Relaxed structures: Zn0.3125Mg0.6875Se/Zn0.125Mg0.875Se on InP(001)

Each layer is strained to the substrate's lattice, and an alloy is one quasirandom cell.

A superlattice of the two layers (Mg35Se48Zn13), relaxed in r2SCAN:
96
Lattice="8.3226 0 0 0 8.3226 0 0 0 35.1093" pbc="T T T"
Mg 4.194 4.132 0.627
Zn 4.192 0.029 0.653
Zn 8.291 0.028 0.672
Zn 8.288 4.133 0.674
Se 2.085 0.013 1.982
Se 2.035 4.15 2.017
Se 6.238 0.049 2.078
Se 6.289 4.104 2.12
Mg 2.072 2.075 3.498
Zn 6.26 2.064 3.521
Mg 2.07 6.249 3.489
Mg 6.253 6.245 3.554
Se 4.213 2.079 4.937
Se 8.277 2.072 4.957
Se 0.024 6.242 5.027
Se 4.138 6.238 5.01
Mg 0.002 0.019 6.49
Mg 4.156 0.022 6.482
Mg 0.003 4.135 6.494
Mg 4.157 4.133 6.488
Se 2.074 0.056 8.005
Se 2.08 4.095 8.022
Se 6.24 4.162 7.98
Se 6.243 8.319 7.962
Zn 2.063 2.063 9.461
Mg 6.245 2.068 9.451
Mg 2.074 6.248 9.471
Mg 6.25 6.252 9.463
Se 4.099 2.033 10.868
Se 0.054 2.083 10.908
Se 4.169 6.288 10.943
Se 8.316 6.237 10.978
Zn 0.013 0.024 12.306
Zn 4.153 0.026 12.303
Zn 0.006 4.136 12.322
Mg 4.152 4.136 12.344
Se 6.247 0.069 13.669
Se 2.081 8.318 13.667
Se 6.314 4.096 13.754
Se 2.01 4.169 13.751
Mg 2.053 2.055 15.175
Zn 6.274 2.051 15.155
Mg 2.052 6.272 15.207
Mg 6.273 6.272 15.151
Se 8.258 2.01 16.639
Se 4.227 2.08 16.55
Se 4.185 6.244 16.628
Se 8.298 6.312 16.717
Mg 4.194 0.029 18.081
Zn 8.291 0.029 18.122
Mg 4.197 4.136 18.084
Mg 8.292 4.137 18.103
Se 2.035 0.016 19.492
Se 2.088 4.152 19.534
Se 6.292 0.057 19.588
Se 6.241 4.099 19.633
Mg 2.075 2.076 21.021
Zn 6.263 2.065 21.045
Mg 6.256 6.246 21.046
Mg 2.072 6.253 21.002
Se 4.218 2.075 22.464
Se 8.279 2.082 22.484
Se 0.014 6.243 22.525
Se 4.152 6.248 22.506
Mg 4.173 0.009 23.994
Mg 8.314 0.009 24.002
Mg 4.174 4.154 23.997
Mg 8.315 4.155 24.005
Se 2.083 0.007 25.487
Se 6.242 0.001 25.503
Se 2.079 4.16 25.503
Se 6.247 4.166 25.519
Mg 2.073 2.073 27.003
Mg 6.249 2.073 27.008
Mg 2.071 6.256 27.011
Mg 6.249 6.255 27.015
Se 0 2.04 28.523
Se 4.159 2.091 28.482
Se 4.165 6.24 28.501
Se 8.315 6.296 28.542
Mg 4.163 0.016 29.974
Zn 8.307 0.021 29.959
Mg 4.168 4.154 29.997
Mg 8.316 4.156 29.995
Se 6.307 0.054 31.42
Se 2.007 8.317 31.383
Se 6.245 4.112 31.508
Se 2.078 4.174 31.474
Mg 2.051 2.054 32.902
Zn 6.272 2.052 32.891
Mg 2.049 6.275 32.939
Mg 6.269 6.271 32.914
Se 4.224 2.006 34.286
Se 8.256 2.078 34.374
Se 4.176 6.312 34.372
Se 8.303 6.244 34.459
